Relaxed crystal structures

K3BCl6 (C2/m), relaxed in r2SCAN+rVV10:
{"group": "C2/m", "cell": {"a": 6.181, "b": 6.312, "c": 29.777, "beta": 94.92}, "sites": [["K", "4i", 0.2715, 0, 0.0525], ["K", "4i", 0.815, 0, 0.1577], ["K", "4i", 0.3597, 0, 0.262], ["B", "4i", 0.3337, 0, 0.4131], ["Cl", "4i", 0.7715, 0, 0.0525], ["Cl", "4i", 0.3148, 0, 0.1576], ["Cl", "4i", 0.8568, 0, 0.2625], ["Cl", "4i", 0.1618, 0, 0.3636], ["Cl", "4i", 0.6138, 0, 0.4102], ["Cl", "4i", 0.227, 0, 0.4653]]}

K3SiCl6 (C2/m), relaxed in r2SCAN+rVV10:
{"group": "C2/m", "cell": {"a": 8.745, "b": 8.672, "c": 16.519, "beta": 93.99}, "sites": [["K", "2a", 0, 0, 0], ["K", "2b", 0, 0.5, 0], ["K", "8j", 0.2738, 0.2496, 0.1885], ["Si", "4i", 0.4141, 0, 0.443], ["Cl", "4e", 0.25, 0.25, 0], ["Cl", "4i", 0.0252, 0, 0.1957], ["Cl", "4i", 0.5254, 0, 0.1852], ["Cl", "8j", 0.4497, 0.1938, 0.3773], ["Cl", "4i", 0.1963, 0, 0.4787]]}

KTaCl6 (P4/n), relaxed in r2SCAN+rVV10:
{"group": "P4/n", "origin": 2, "cell": {"a": 6.715, "c": 10.171}, "sites": [["K", "2a", 0.25, 0.75, 0], ["Ta", "2c", 0.25, 0.25, 0.2663], ["Cl", "2c", 0.25, 0.25, 0.02], ["Cl", "2c", 0.25, 0.25, 0.4892], ["Cl", "8g", 0.5397, 0.4453, 0.2501]]}

K2TaCl7 (C2/c), relaxed in r2SCAN+rVV10:
{"group": "C2/c", "cell": {"a": 6.52, "b": 27.241, "c": 6.543, "beta": 90.32}, "sites": [["K", "4e", 0, 0.5622, 0.25], ["K", "4e", 0, 0.9398, 0.25], ["Ta", "4e", 0, 0.1621, 0.25], ["Cl", "4e", 0, 0.453, 0.25], ["Cl", "4e", 0, 0.0651, 0.25], ["Cl", "4e", 0, 0.2449, 0.25], ["Cl", "8f", 0.2958, 0.1548, 0.4495], ["Cl", "8f", 0.8023, 0.1537, 0.5442]]}

KTaCl6 (C2/m), relaxed in r2SCAN+rVV10:
{"group": "C2/m", "cell": {"a": 9.609, "b": 10.116, "c": 9.472, "beta": 90.04}, "sites": [["K", "4g", 0, 0.2477, 0], ["Ta", "4i", 0.25, 0, 0.7369], ["Cl", "4i", 0.0115, 0, 0.6986], ["Cl", "4i", 0.204, 0, 0.992], ["Cl", "4i", 0.3043, 0, 0.5032], ["Cl", "4i", 0.4909, 0, 0.7999], ["Cl", "8j", 0.2481, 0.2668, 0.2457]]}

CsPuCl6 (Pmmn), relaxed in r2SCAN:
{"group": "Pmmn", "origin": 2, "cell": {"a": 7.423, "b": 9.24, "c": 8.453}, "sites": [["Cs", "2a", 0.25, 0.25, 0.0743], ["Pu", "2b", 0.25, 0.75, 0.2509], ["Cl", "2b", 0.25, 0.75, 0.5437], ["Cl", "2b", 0.25, 0.75, 0.9524], ["Cl", "8g", 0.009, 0.5575, 0.2428]]}

KTaCl6 (Pmmn), relaxed in r2SCAN+rVV10:
{"group": "Pmmn", "origin": 2, "cell": {"a": 7.048, "b": 8.106, "c": 8.217}, "sites": [["K", "2a", 0.25, 0.25, 0.0331], ["Ta", "2b", 0.25, 0.75, 0.2543], ["Cl", "2b", 0.25, 0.75, 0.5327], ["Cl", "2b", 0.25, 0.75, 0.9632], ["Cl", "8g", 0.0127, 0.5438, 0.2435]]}

KOsCl6 (C2/m), relaxed in r2SCAN+rVV10:
{"group": "C2/m", "cell": {"a": 9.625, "b": 10.096, "c": 9.054, "beta": 90.55}, "sites": [["K", "4g", 0, 0.2436, 0], ["Os", "4i", 0.2502, 0, 0.739], ["Cl", "4i", 0.0151, 0, 0.701], ["Cl", "4i", 0.2112, 0, 0.9975], ["Cl", "4i", 0.2947, 0, 0.4965], ["Cl", "4i", 0.487, 0, 0.7932], ["Cl", "8j", 0.2492, 0.2709, 0.2516]]}

KOsCl6 (C2/m), relaxed in r2SCAN:
{"group": "C2/m", "cell": {"a": 9.897, "b": 10.296, "c": 9.257, "beta": 90.29}, "sites": [["K", "4g", 0, 0.2424, 0], ["Os", "4i", 0.2508, 0, 0.745], ["Cl", "4i", 0.0217, 0, 0.7091], ["Cl", "4i", 0.2128, 0, 0.9978], ["Cl", "4i", 0.2918, 0, 0.5065], ["Cl", "4i", 0.4818, 0, 0.7952], ["Cl", "8j", 0.2484, 0.2751, 0.2455]]}
